Relaxed point defects in Cu2In2SiS6 (Cc)

Each is one defect in a periodic cell, named by the atoms that it adds and removes. Nearby atoms may have rearranged, and its site needn't be the most stable one. Unless it was free, the lattice is the bulk crystal's, which may come from another functional.

One S vacancy (Cu12In12S35Si6, charge +2), relaxed in r2SCAN:
65
Lattice="-5.9594 10.2173 0.0011 -5.9594 -10.2173 0.0011 -4.1722 0 11.2621" pbc="T T T"
S -5.749 -4.961 0.036
Cu -5.94 4.32 0.003
In -7.911 0.589 0.078
S -5.753 1.929 0.083
S -3.997 -1.766 0.555
S -9.951 1.858 0.638
S -3.888 5.214 0.611
S -7.834 -1.668 1.184
S -7.807 5.148 1.226
S -1.886 1.733 1.264
Cu -10.162 -1.758 1.579
Cu -4.2 -5.259 1.785
Cu -4.232 1.684 1.848
Si -9.673 -5.145 2.701
Si -3.778 -1.721 2.694
Si -9.735 1.661 2.732
S -10.844 -0.063 3.22
S -4.825 -3.456 3.269
S -10.617 -3.309 3.3
S -7.723 1.598 3.311
S -4.886 3.442 3.333
S -7.757 8.564 3.348
In -6.972 -0.858 3.395
S -4.657 0.037 3.418
In -7.059 6.121 3.404
In -6.983 -7.585 3.464
S -7.731 -5.13 3.453
S -10.574 3.42 3.525
Cu -7.335 2.986 5.038
In -10.01 -1.437 5.153
S -7.91 -8.683 5.547
Cu -8.231 9.449 5.516
Cu -7.919 -4.311 5.637
S -7.66 -1.969 5.559
In -3.958 3.002 5.642
S -7.664 5.101 5.595
In -9.932 6.249 5.61
S -5.938 1.603 6.194
S -5.935 -5.337 6.254
S -12.136 -1.591 6.278
S -3.961 -1.765 6.811
S -9.865 -5.041 6.874
Cu -6.242 -1.668 7.381
Cu -6.229 5.242 7.466
Cu -13.373 1.825 7.704
Si -5.845 1.832 8.292
Si -11.797 5.116 8.345
Si -11.841 -1.59 8.375
S -6.973 -3.389 8.875
S -7.003 3.466 8.895
S -9.842 -1.717 8.992
S -6.549 -0.05 9.004
In -9.062 7.67 9.048
S -9.839 -8.321 9.061
In -9.081 -5.828 9.129
S -12.678 -3.398 9.084
S -13.026 0.002 9.066
S -9.849 5.204 9.101
S -12.735 3.422 9.198
In -8.699 0.242 10.101
Cu -10.152 -9.361 11.249
In -12.027 -6.346 11.213
In -5.998 -2.934 11.167
Cu -10.307 -2.694 11.176
S -9.907 8.73 11.16

One S vacancy (Cu12In12S35Si6, charge -2), relaxed in r2SCAN:
65
Lattice="-5.9594 10.2173 0.0011 -5.9594 -10.2173 0.0011 -4.1722 0 11.2621" pbc="T T T"
In -7.733 0.501 0.045
S -5.708 1.889 0.113
Cu -5.964 4.164 0.085
S -9.892 1.743 0.537
S -3.912 -1.642 0.621
S -3.899 5.183 0.617
S -1.869 1.675 1.205
S -7.855 -1.711 1.27
S -7.813 5.163 1.251
Cu -4.214 -5.241 1.736
Cu -10.211 -1.748 1.831
Cu -4.208 1.544 1.8
Si -9.765 1.607 2.626
Si -9.694 -5.178 2.717
Si -3.768 -1.776 2.714
S -7.74 1.544 3.227
S -4.845 -3.5 3.299
S -10.976 0.027 3.26
S -4.891 3.367 3.295
In -6.877 -7.862 3.442
S -7.735 -5.33 3.446
S -10.553 3.407 3.418
In -6.947 6.089 3.408
S -10.535 -3.386 3.475
In -7.031 -0.959 3.522
S -4.681 -0.034 3.453
S -7.777 8.478 3.486
Cu -7.524 2.816 5.084
S -7.713 4.997 5.548
S -7.911 -8.773 5.578
Cu -7.89 -4.286 5.555
S -7.707 -2.003 5.616
In -3.952 2.937 5.584
In -9.928 6.258 5.628
Cu -8.047 9.281 5.712
In -9.666 0.156 5.831
S -11.835 -1.521 6.232
S -5.946 1.595 6.189
S -5.918 -5.365 6.269
S -9.834 -5.118 6.83
S -3.925 -1.804 6.885
Cu -6.209 5.231 7.328
Cu -6.277 -1.579 7.381
Cu -13.264 1.698 7.723
Si -11.766 -1.622 8.304
Si -5.905 1.699 8.312
Si -11.812 5.111 8.364
In -9.368 1.359 8.708
S -6.959 -3.379 8.874
S -6.883 3.498 8.867
S -9.88 -8.44 9.05
S -12.645 -3.451 8.972
S -6.87 0.005 8.991
In -9.172 -5.941 9.096
S -13.084 -0.124 9.095
In -9.019 7.621 9.118
S -9.895 -1.501 9.177
S -12.784 3.399 9.16
S -9.874 5.136 9.161
Cu -10.147 -9.469 11.201
In -12.023 -6.354 11.247
In -6.078 -2.91 11.19
Cu -10.17 -2.543 11.245
S -9.907 8.64 11.248
S -9.918 -4.921 11.256

One S vacancy (Cu12In12S35Si6, charge +1, atomic moments summing to 0.6 μB), relaxed in r2SCAN:
65
Lattice="-5.9594 10.2173 0.0011 -5.9594 -10.2173 0.0011 -4.1722 0 11.2621" pbc="T T T"
S -5.731 -4.904 0.021
S -5.679 1.882 0.014
In -7.793 0.555 0.062
Cu -5.958 4.171 0.071
S -3.936 -1.632 0.587
S -9.863 1.818 0.642
S -3.907 5.193 0.624
S -7.804 -1.685 1.222
S -7.813 5.159 1.238
S -1.83 1.725 1.267
Cu -10.129 -1.81 1.58
Cu -4.2 1.574 1.739
Cu -4.195 -5.251 1.766
Si -9.68 -5.166 2.714
Si -3.769 -1.753 2.68
Si -9.709 1.646 2.736
S -10.828 -0.076 3.226
S -4.836 -3.473 3.288
S -10.624 -3.337 3.33
S -4.858 3.383 3.294
In -6.963 -0.847 3.43
S -4.639 0.014 3.431
S -7.721 1.604 3.39
In -7.075 6.104 3.421
S -7.763 8.537 3.407
In -6.979 -7.603 3.472
S -7.733 -5.138 3.464
S -10.576 3.407 3.506
In -10.012 -1.429 5.178
Cu -7.389 2.967 5.175
S -7.906 -8.695 5.568
Cu -7.915 -4.317 5.636
S -7.663 -1.959 5.6
In -3.989 2.971 5.623
S -7.689 5.101 5.624
In -9.955 6.274 5.622
Cu -8.236 9.434 5.562
S -5.948 1.58 6.234
S -5.937 -5.338 6.278
S -12.143 -1.638 6.287
S -9.863 -5.071 6.869
S -3.981 -1.763 6.857
Cu -6.263 -1.58 7.477
Cu -6.209 5.245 7.466
Cu -13.255 1.779 7.7
Si -5.851 1.758 8.35
Si -11.822 -1.627 8.385
Si -11.809 5.124 8.374
S -6.963 -3.375 8.899
In -9.161 0.945 8.924
S -6.929 3.484 8.904
S -9.849 -1.624 9.026
S -9.842 -8.375 9.096
In -9.112 -5.878 9.131
S -12.682 -3.415 9.113
S -13.018 -0.028 9.075
S -6.747 0.008 9.089
S -9.864 5.145 9.148
In -9.081 7.606 9.08
S -12.749 3.415 9.199
Cu -10.086 -9.385 11.244
In -6.067 -2.888 11.219
Cu -10.143 -2.563 11.185
S -9.905 8.697 11.179
In -12.006 -6.329 11.251

One S vacancy (Cu12In12S35Si6, charge -1, atomic moments summing to 0.7 μB), loosely relaxed in r2SCAN:
65
Lattice="-5.9594 10.2173 0.0011 -5.9594 -10.2173 0.0011 -4.1722 0 11.2621" pbc="T T T"
S -5.751 -4.937 0.003
Cu -5.997 -2.589 0.016
In -7.756 0.504 0.044
Cu -5.951 4.148 0.027
S -3.917 -1.652 0.607
S -9.885 1.738 0.585
S -3.903 5.185 0.601
S -1.853 1.689 1.225
S -7.803 5.138 1.237
S -7.838 -1.702 1.267
Cu -4.207 -5.242 1.745
Cu -4.229 1.549 1.696
Cu -10.198 -1.758 1.829
Si -9.708 -5.171 2.7
Si -3.768 -1.758 2.703
Si -9.742 1.624 2.677
S -4.844 -3.478 3.303
S -7.721 1.583 3.273
S -4.872 3.347 3.261
S -10.875 0.004 3.355
S -4.683 0 3.405
S -10.562 3.42 3.439
In -6.969 6.106 3.392
In -6.92 -7.748 3.453
S -7.753 -5.26 3.456
S -10.554 -3.39 3.466
In -7.025 -0.919 3.508
S -7.772 8.508 3.465
Cu -7.416 2.895 5.082
S -7.903 -8.76 5.562
Cu -7.939 -4.233 5.584
S -7.766 -1.929 5.622
In -3.959 2.94 5.568
S -7.702 5.047 5.558
In -9.937 6.267 5.633
Cu -8.047 9.305 5.688
In -9.761 -0.014 5.873
S -11.853 -1.589 6.244
S -5.935 1.574 6.204
S -5.958 -5.321 6.257
S -9.867 -5.119 6.834
S -3.928 -1.781 6.878
Cu -6.3 -1.573 7.373
Cu -6.222 5.224 7.371
Cu -13.304 1.727 7.715
Si -11.796 -1.656 8.327
Si -5.872 1.717 8.321
Si -11.822 5.126 8.354
In -9.239 1.014 8.701
S -6.977 -3.374 8.88
S -6.927 3.465 8.866
S -12.678 -3.459 9.011
S -6.791 -0.014 9.037
S -9.863 -8.416 9.082
In -9.15 -5.91 9.097
S -13.064 -0.108 9.079
S -9.876 5.158 9.124
In -9.042 7.638 9.116
S -9.895 -1.596 9.169
S -12.771 3.405 9.159
Cu -10.141 -9.465 11.244
In -12.033 -6.356 11.233
In -6.076 -2.924 11.197
S -9.865 1.863 11.212
S -9.903 8.644 11.259

One Cu vacancy (Cu11In12S36Si6, charge -1), loosely relaxed in r2SCAN:
65
Lattice="-5.9594 10.2173 0.0011 -5.9594 -10.2173 0.0011 -4.1722 0 11.2621" pbc="T T T"
Cu -5.962 -9.441 0.003
Cu -5.98 -2.595 0.006
S -3.923 -1.665 0.618
S -9.884 1.748 0.628
S -3.927 5.182 0.587
S -1.88 1.724 1.186
S -7.822 5.117 1.232
S -7.823 -1.71 1.259
Cu -4.23 -5.246 1.747
Cu -4.234 1.57 1.736
Cu -10.179 -1.84 1.758
Si -9.741 -5.164 2.688
Si -3.776 -1.783 2.718
Si -9.728 1.639 2.723
S -4.848 -3.494 3.326
S -10.783 -0.081 3.316
S -4.886 3.354 3.261
In -7.043 -7.634 3.409
S -7.783 -5.165 3.436
S -10.623 -3.403 3.444
S -4.679 -0.006 3.412
S -7.748 1.661 3.418
S -10.641 3.403 3.431
In -7.029 6.02 3.428
S -7.772 8.471 3.449
In -7.037 -0.808 3.457
S -7.838 -8.665 5.489
Cu -8.015 -4.213 5.622
S -7.791 -1.862 5.602
Cu -7.911 2.55 5.629
In -3.917 2.931 5.568
S -7.781 4.917 5.554
Cu -8.082 9.473 5.607
In -9.908 -0.44 5.67
In -9.94 6.246 5.677
S -5.891 1.588 6.229
S -6.025 -5.252 6.28
S -11.971 -1.678 6.254
S -3.925 -1.74 6.844
S -9.698 1.728 6.811
S -9.889 -5.119 6.854
Cu -6.287 5.21 7.316
Cu -6.273 -1.573 7.371
Si -5.831 1.76 8.328
Si -11.856 -1.635 8.361
Si -11.843 5.155 8.388
S -6.949 -3.299 8.883
S -6.966 3.454 8.873
S -12.671 -3.477 9.003
S -13.09 -0.078 9.03
In -9.074 0.871 9.035
S -9.856 -8.422 9.123
In -9.073 -5.978 9.078
S -9.898 -1.58 9.115
S -6.722 -0.004 9.068
S -9.857 5.237 9.072
In -9.017 7.731 9.094
S -12.704 3.491 9.304
In -12.028 -6.312 11.197
S -9.912 -4.934 11.229
In -6.062 -2.937 11.217
In -12.031 0.457 11.237
S -9.903 1.847 11.206
Cu -10.137 4.188 11.214
S -9.906 8.663 11.257

One Si vacancy (Cu12In12S36Si5, charge -4), loosely relaxed in r2SCAN:
65
Lattice="-5.9594 10.2173 0.0011 -5.9594 -10.2173 0.0011 -4.1722 0 11.2621" pbc="T T T"
S -5.662 1.949 0.039
Cu -5.936 -9.488 0.086
Cu -6.073 -2.544 0.078
S -10.011 1.988 0.404
S -3.908 -1.741 0.612
S -3.742 5.267 0.61
In -7.93 1.073 1.092
S -7.633 5.075 1.169
Cu -4.42 -6.218 1.344
S -7.8 -1.498 1.319
S -1.771 1.73 1.309
Cu -4.072 1.716 1.714
Cu -10.152 -1.645 1.788
Si -9.607 -5.114 2.727
Si -3.776 -1.698 2.717
S -10.819 0.089 3.283
S -4.499 0.149 3.348
S -4.908 3.478 3.251
S -10.551 -3.323 3.378
S -5.187 -3.115 3.402
In -6.885 5.907 3.391
In -6.314 -8.055 3.458
S -7.471 1.494 3.483
S -7.792 8.327 3.467
S -7.74 -5.307 3.561
In -6.836 -0.955 3.631
S -10.506 3.884 3.574
Cu -8.63 3.096 4.39
In -10.01 -0.376 5.523
In -3.853 2.842 5.47
S -7.801 4.945 5.519
In -10.033 6.194 5.482
S -7.708 -8.736 5.564
Cu -8.096 -4.185 5.629
Cu -8.031 9.386 5.615
S -7.921 -1.865 5.707
S -11.938 -1.817 6.241
S -5.867 1.552 6.184
S -6.083 -5.189 6.308
S -3.993 -1.792 6.78
S -9.898 -5.241 6.858
S -10.116 1.608 7.043
Cu -6.284 5.121 7.306
Cu -6.317 -1.607 7.399
Cu -12.377 1.601 7.579
Si -5.887 1.73 8.251
Si -11.898 -1.678 8.35
Si -11.808 5.168 8.383
S -6.989 3.425 8.878
S -12.723 -3.524 8.97
S -6.981 -3.366 8.972
S -13.135 -0.148 9.021
S -6.839 -0.001 9.021
In -8.982 7.885 9.025
S -9.954 -8.485 9.149
In -9.073 -6.106 9.085
S -9.946 -1.698 9.15
S -12.661 3.376 9.112
S -9.842 5.296 9.078
In -9.26 0.736 9.197
In -11.972 -6.403 11.216
S -9.904 -4.948 11.171
Cu -9.956 4.313 11.224
S -9.89 8.678 11.249
In -6.003 -2.961 11.259

One Si vacancy (Cu12In12S36Si5, charge -3, atomic moments summing to 0.8 μB), loosely relaxed in r2SCAN:
65
Lattice="-5.9594 10.2173 0.0011 -5.9594 -10.2173 0.0011 -4.1722 0 11.2621" pbc="T T T"
S -5.693 1.957 0.029
S -5.72 8.686 0.035
Cu -5.954 -9.455 0.085
Cu -6.068 -2.491 0.087
S -10.022 1.987 0.395
S -3.902 -1.757 0.627
S -3.743 5.272 0.617
In -7.911 1.076 1.111
S -7.626 5.094 1.172
Cu -4.499 -6.234 1.283
S -7.793 -1.499 1.344
S -1.828 1.696 1.279
Cu -4.128 1.687 1.723
Cu -10.158 -1.701 1.824
Si -9.604 -5.147 2.73
Si -3.758 -1.722 2.732
S -4.919 3.453 3.235
S -10.801 0.04 3.282
S -10.526 -3.359 3.425
S -4.541 0.112 3.359
S -10.571 3.713 3.437
In -6.889 5.971 3.377
In -6.415 -8.206 3.45
S -7.725 -5.363 3.535
S -5.083 -3.194 3.462
S -7.517 1.521 3.498
S -7.766 8.387 3.471
In -6.846 -0.958 3.653
Cu -8.692 3.163 4.393
In -10 -0.415 5.527
In -3.891 2.837 5.46
S -7.818 4.996 5.505
S -7.737 -8.742 5.584
Cu -8.011 -4.232 5.581
In -9.93 6.399 5.641
Cu -8.02 9.386 5.633
S -7.897 -1.897 5.709
S -5.904 1.565 6.185
S -5.952 -5.177 6.25
S -11.943 -1.821 6.264
S -9.885 -5.223 6.809
S -3.986 -1.65 6.876
S -10.108 1.594 7.017
Cu -6.279 5.135 7.311
Cu -6.346 -1.574 7.427
Cu -12.363 1.596 7.566
Si -5.898 1.735 8.253
Si -11.777 5.17 8.345
Si -11.88 -1.674 8.375
S -6.981 -3.375 8.929
S -6.993 3.438 8.865
In -9.072 -6.102 9.005
S -12.721 -3.515 8.987
S -9.949 -8.486 9.127
S -13.095 -0.126 9.061
S -6.843 0.016 9.056
S -12.66 3.384 9.061
S -9.831 5.328 9.085
In -8.95 7.934 9.096
S -9.923 -1.704 9.154
In -9.269 0.74 9.186
S -9.923 -4.959 11.1
In -12.003 -6.413 11.204
In -6.008 -2.967 11.22
Cu -9.949 4.324 11.227

One In vacancy (Cu12In11S36Si6, charge -3), loosely relaxed in r2SCAN:
65
Lattice="-5.9594 10.2173 0.0011 -5.9594 -10.2173 0.0011 -4.1722 0 11.2621" pbc="T T T"
Cu -6.05 -2.534 0.027
S -5.683 1.955 0.041
S -5.741 8.719 0.014
Cu -5.894 -9.352 0.095
S -9.739 1.604 0.529
S -3.921 -1.702 0.593
S -3.844 5.24 0.62
S -7.781 5.115 1.199
S -7.854 -1.947 1.319
S -1.831 1.724 1.26
Cu -4.195 -5.289 1.672
Cu -10.131 -1.797 1.75
Cu -4.177 1.595 1.702
Si -9.713 1.61 2.553
Si -9.715 -5.158 2.714
Si -3.783 -1.779 2.692
In -7.076 -0.803 3.243
S -4.799 -3.525 3.297
S -10.852 -0.038 3.303
S -4.853 3.338 3.27
S -10.647 -3.412 3.443
S -4.679 -0.009 3.391
S -10.574 3.396 3.381
In -7.034 5.981 3.419
S -7.779 8.452 3.442
In -6.948 -7.644 3.467
S -7.776 -5.198 3.514
S -7.825 1.614 3.525
S -7.777 -1.819 5.548
S -7.797 -8.671 5.612
Cu -8.023 -4.144 5.643
In -9.895 -0.454 5.606
In -3.962 2.92 5.591
S -7.797 4.925 5.591
Cu -8.012 9.42 5.605
Cu -8.123 2.554 5.653
In -9.904 6.327 5.654
S -5.982 -5.177 6.249
S -11.914 -1.782 6.222
S -6.006 1.662 6.243
S -3.985 -1.67 6.803
S -9.86 -5.147 6.89
S -9.954 1.661 6.951
Cu -6.342 -1.559 7.372
Cu -6.277 5.23 7.352
Cu -12.333 1.681 7.539
Si -11.87 -1.616 8.345
Si -5.897 1.762 8.348
Si -11.795 5.19 8.354
S -7.01 -3.355 8.9
S -13.106 -0.071 8.943
S -6.936 3.499 8.925
S -12.719 -3.441 9.011
S -6.828 0.01 9.038
S -9.903 -8.485 9.115
In -9.051 -6.076 9.109
S -9.905 -1.624 9.085
S -12.638 3.395 9.109
S -9.852 5.38 9.09
In -8.947 8.019 9.072
In -9.25 0.838 9.278
S -9.874 -4.939 11.19
In -6.017 -2.926 11.194
Cu -9.995 4.216 11.159
In -11.993 -6.325 11.26

One In vacancy (Cu12In11S36Si6, charge -2, atomic moments summing to 0.9 μB), loosely relaxed in r2SCAN:
65
Lattice="-5.9594 10.2173 0.0011 -5.9594 -10.2173 0.0011 -4.1722 0 11.2621" pbc="T T T"
Cu -6.107 -2.588 0.023
S -5.624 1.978 0.048
S -5.756 8.718 0.009
Cu -5.898 -9.355 0.118
S -9.736 1.588 0.523
S -3.939 -1.704 0.597
S -3.841 5.244 0.613
S -7.792 5.131 1.199
S -7.862 -1.903 1.287
S -1.834 1.727 1.262
Cu -4.203 -5.262 1.697
Cu -4.198 1.561 1.736
Cu -10.104 -1.812 1.768
Si -9.708 1.606 2.545
Si -9.712 -5.165 2.71
Si -3.774 -1.784 2.694
S -4.818 -3.509 3.307
In -7.07 -0.805 3.293
S -10.843 -0.047 3.298
S -4.865 3.345 3.276
S -10.642 -3.411 3.432
S -4.669 -0.014 3.41
S -10.569 3.395 3.375
In -7.044 5.992 3.418
S -7.772 8.455 3.443
In -6.949 -7.625 3.469
S -7.77 -5.179 3.496
S -7.82 1.606 3.517
S -7.792 -8.671 5.604
Cu -8.025 -4.16 5.635
S -7.78 -1.831 5.552
In -9.899 -0.453 5.609
Cu -8.119 2.551 5.645
In -3.96 2.914 5.601
S -7.793 4.924 5.582
Cu -8.002 9.417 5.606
In -9.904 6.323 5.665
S -5.983 -5.185 6.244
S -11.905 -1.79 6.223
S -6.004 1.657 6.239
S -3.981 -1.67 6.805
S -9.865 -5.141 6.881
S -9.95 1.662 6.952
Cu -6.335 -1.563 7.373
Cu -6.281 5.233 7.353
Cu -12.339 1.697 7.526
Si -11.874 -1.613 8.344
Si -5.892 1.766 8.344
Si -11.799 5.186 8.349
S -7.016 -3.355 8.891
S -13.11 -0.065 8.933
S -6.95 3.498 8.911
S -12.718 -3.437 9.016
S -6.811 0.007 9.041
S -9.906 -8.464 9.134
In -9.042 -6.064 9.091
S -9.913 -1.623 9.116
S -12.636 3.394 9.115
S -9.856 5.383 9.085
In -8.943 8.032 9.07
In -9.219 0.831 9.254
In -12 -6.342 11.238
S -9.876 -4.958 11.196
In -6.032 -2.917 11.179
Cu -9.988 4.212 11.151

One interstitial S atom (Cu12In12S37Si6, charge -2), relaxed in r2SCAN:
67
Lattice="-5.9594 10.2173 0.0011 -5.9594 -10.2173 0.0011 -4.1722 0 11.2621" pbc="T T T"
In -1.78 -2.897 0.033
Cu -6.071 -2.532 0.005
In -7.632 -6.552 0.175
S -3.924 -1.763 0.633
S -9.922 1.928 0.703
S -3.535 5.215 0.66
S -7.232 5.124 0.862
S -1.992 1.397 1.128
S -7.841 -1.491 1.169
Cu -10.14 -1.912 1.562
Cu -4.34 1.642 1.561
Cu -4.827 -4.455 1.82
Si -9.775 -5.153 2.751
Si -3.954 -1.617 2.753
Si -9.94 1.732 2.815
S -10.764 -0.229 3.235
S -5.123 3.452 3.195
S -10.701 -3.351 3.317
S -4.712 0.271 3.319
S -9.318 4.98 3.257
In -6.957 5.624 3.386
In -7.086 -9.104 3.481
S -5.47 -2.93 3.467
In -7.027 -0.776 3.488
S -11.411 2.991 3.543
S -7.948 8.483 3.494
S -7.99 1.69 3.614
S -8.068 -5.503 3.882
In -9.734 -7.072 5.414
In -9.793 6.014 5.478
Cu -7.8 2.824 5.622
Cu -8.03 -4.013 5.711
S -7.872 -1.75 5.68
In -9.986 -0.443 5.672
S -7.946 -8.873 5.806
Cu -8.148 9.221 5.757
S -7.447 5.047 5.914
S -6.021 -5.167 6.244
S -5.817 1.752 6.211
S -11.985 -1.783 6.289
S -4.013 -1.918 6.772
S -9.903 1.747 6.866
S -9.817 -5.064 7.001
Cu -6.266 -1.613 7.376
Cu -12.23 1.837 7.365
Cu -6.094 5.245 7.704
Si -5.753 1.801 8.295
Si -11.715 5.176 8.318
Si -11.794 -1.603 8.386
S -9.676 5.122 8.838
S -12.874 0.111 8.949
S -6.845 -3.345 8.95
S -6.676 0.012 8.976
In -9.033 0.804 9.009
In -9.081 7.597 8.972
S -9.762 -8.465 9.081
In -8.97 -6.022 9.12
S -9.811 -1.632 9.066
S -12.583 3.397 9.079
S -6.815 3.441 9.08
S -12.655 -3.327 9.221
Cu -9.634 4.403 11.006
S -9.845 1.977 11.055
S -9.817 8.734 11.098
Cu -10.11 -9.321 11.207
S -9.949 -4.89 11.15
In -12.038 0.715 11.252

One interstitial S atom (Cu12In12S37Si6, charge -1, atomic moments summing to 0.8 μB), relaxed in r2SCAN:
67
Lattice="-5.9594 10.2173 0.0011 -5.9594 -10.2173 0.0011 -4.1722 0 11.2621" pbc="T T T"
In -1.771 -2.878 0.004
Cu -6.06 -2.568 0.005
In -7.658 -6.552 0.169
S -3.928 -1.782 0.648
S -3.558 5.219 0.645
S -9.926 1.925 0.702
S -7.274 5.135 0.87
S -1.999 1.403 1.147
S -7.835 -1.506 1.17
Cu -10.134 -1.916 1.568
Cu -4.344 1.624 1.572
Cu -4.811 -4.394 1.852
Si -9.771 -5.167 2.74
Si -3.925 -1.606 2.763
Si -9.94 1.715 2.809
S -10.763 -0.238 3.23
S -5.133 3.453 3.191
S -10.679 -3.359 3.326
S -4.722 0.257 3.337
S -9.327 4.994 3.319
In -6.954 5.69 3.361
In -7.072 -9.072 3.492
S -5.423 -2.945 3.483
In -7.049 -0.749 3.464
S -7.923 8.491 3.496
S -7.982 1.697 3.591
S -11.38 2.989 3.568
S -8.048 -5.525 3.841
In -9.742 -7.085 5.394
In -9.803 6.046 5.546
S -7.847 -1.763 5.648
Cu -7.823 2.82 5.624
Cu -8.013 -4.034 5.654
In -9.971 -0.449 5.664
S -7.948 -8.866 5.809
Cu -8.125 9.238 5.759
S -7.456 5.041 5.891
S -6.021 -5.179 6.245
S -5.827 1.754 6.21
S -11.97 -1.782 6.287
S -4.003 -1.893 6.778
S -9.898 1.737 6.865
S -9.81 -5.067 6.974
Cu -6.27 -1.596 7.367
Cu -12.229 1.836 7.373
Cu -6.083 5.243 7.666
Si -5.764 1.797 8.297
Si -11.727 5.179 8.323
Si -11.795 -1.603 8.383
S -6.853 -3.336 8.939
S -12.883 0.105 8.948
S -9.689 5.136 8.85
S -6.685 0.011 8.983
In -9.043 0.797 9.019
In -9.085 7.611 8.981
S -9.776 -8.472 9.091
In -8.973 -6.048 9.086
S -9.819 -1.644 9.091
S -12.584 3.396 9.09
S -6.822 3.445 9.071
S -12.666 -3.337 9.19
Cu -9.67 4.4 11.025
S -9.854 1.97 11.066
S -9.813 8.742 11.108
Cu -10.119 -9.317 11.227
S -9.919 -4.934 11.161
In -12.048 0.708 11.249

One interstitial Cu atom (Cu13In12S36Si6, charge +1), relaxed in r2SCAN:
67
Lattice="-5.9594 10.2173 0.0011 -5.9594 -10.2173 0.0011 -4.1722 0 11.2621" pbc="T T T"
Cu -5.939 4.222 0.018
S -3.901 -1.63 0.595
S -9.879 1.781 0.604
S -3.888 5.188 0.624
S -7.799 -1.678 1.226
S -1.882 1.687 1.167
S -7.803 5.128 1.239
Cu -10.141 -1.841 1.744
Cu -4.185 -5.166 1.754
Cu -4.224 1.573 1.752
Si -9.708 -5.17 2.721
Si -3.767 -1.756 2.69
Si -9.729 1.591 2.693
S -4.864 -3.462 3.293
S -10.848 -0.086 3.278
S -4.864 3.349 3.29
In -7.121 -7.689 3.385
In -6.999 -0.811 3.44
S -4.648 0.011 3.437
S -10.682 3.375 3.382
In -6.964 6 3.431
S -7.748 -5.203 3.469
S -10.577 -3.389 3.451
S -7.795 1.643 3.483
S -7.78 8.445 3.475
S -7.824 -8.674 5.577
Cu -8.068 -4.22 5.587
S -7.761 -1.89 5.584
In -9.913 -0.6 5.57
Cu -8.059 2.715 5.631
In -3.983 2.934 5.627
Cu -10.689 3.304 5.639
S -7.768 5.008 5.611
In -9.817 6.501 5.596
Cu -8.042 9.43 5.633
S -11.975 -1.787 6.248
S -6.023 1.658 6.227
S -5.893 -5.079 6.254
S -9.884 1.605 6.848
S -9.874 -5.109 6.87
S -3.935 -1.624 6.923
Cu -12.251 1.826 7.319
Cu -6.306 -1.56 7.387
Cu -6.272 5.267 7.405
Si -11.804 -1.63 8.347
Si -5.857 1.78 8.327
Si -11.771 5.184 8.385
S -6.946 -3.345 8.918
S -12.905 0.078 8.907
S -6.955 3.481 8.914
S -12.671 3.391 9.026
S -9.851 -8.444 9.063
In -9.069 -5.992 9.078
S -12.676 -3.398 9.1
S -9.84 -1.62 9.08
S -6.73 0.002 9.065
S -9.823 5.187 9.125
In -9.067 7.648 9.106
In -9.07 0.828 9.163
Cu -10.119 -9.425 11.223
In -11.999 -6.313 11.235
S -9.864 -4.951 11.224
In -6.033 -2.906 11.247
Cu -10.116 -2.618 11.25
In -12.017 0.498 11.236
S -9.868 8.679 11.246
S -9.902 1.893 11.256

One interstitial Si atom (Cu12In12S36Si7, charge +4), relaxed in r2SCAN:
67
Lattice="-5.9594 10.2173 0.0011 -5.9594 -10.2173 0.0011 -4.1722 0 11.2621" pbc="T T T"
In -7.96 -6.244 0.025
S -5.775 -4.946 0.008
S -5.807 8.796 0.019
Cu -5.934 -2.646 0.085
S -9.879 1.804 0.599
S -3.921 -1.675 0.674
S -4 5.345 0.697
S -7.816 5.034 1.013
Cu -4.093 -5.986 1.182
S -7.776 -1.659 1.202
S -1.868 1.766 1.219
Cu -10.048 -1.508 1.501
Cu -4.172 1.513 1.691
Si -9.711 1.625 2.721
Si -9.726 -5.238 2.753
Si -3.632 -1.732 2.757
In -7.572 6.147 3.211
S -7.717 -5.057 3.321
S -10.707 -0.148 3.292
S -4.778 3.229 3.252
In -7.009 -7.525 3.393
In -7.002 -0.753 3.392
S -7.724 1.698 3.421
S -10.593 3.414 3.379
S -7.62 8.678 3.439
S -4.298 -3.636 3.455
S -4.617 -0.02 3.497
S -10.812 -3.545 3.636
Cu -2.887 -0.364 5.215
Cu -7.769 -4.177 5.46
S -7.635 -1.874 5.549
S -7.764 -8.602 5.555
In -9.72 -0.519 5.576
Cu -8.165 1.915 5.63
In -3.977 2.828 5.576
S -7.19 5.1 5.607
Si -11.305 -4.006 5.696
In -9.861 6.475 5.944
S -5.849 -5.242 6.164
S -11.764 -1.967 6.277
S -6.011 1.655 6.298
S -9.644 -5.003 6.63
S -4 -1.493 6.916
S -9.957 1.564 6.942
Cu -6.281 -1.567 7.438
Cu -12.297 1.751 7.367
Cu -8.025 5.163 7.696
Si -11.798 5.141 8.26
Si -5.899 1.785 8.395
Si -11.749 -1.804 8.478
S -7.035 -3.422 8.827
S -12.922 -0.065 8.836
S -12.68 3.36 8.987
S -9.877 -8.318 9.074
S -12.81 -3.478 9.15
S -6.688 -0.045 9.115
S -7.195 3.333 9.052
S -9.844 5.389 9.066
In -8.97 8.107 9.146
In -9.026 -5.904 9.2
S -9.821 -1.687 9.192
In -9.013 0.817 9.166
In -6.103 -2.919 11.117
In -11.993 0.533 11.197
S -9.878 1.875 11.247
Cu -10.19 -9.305 11.259
Cu -10.057 4.211 11.256
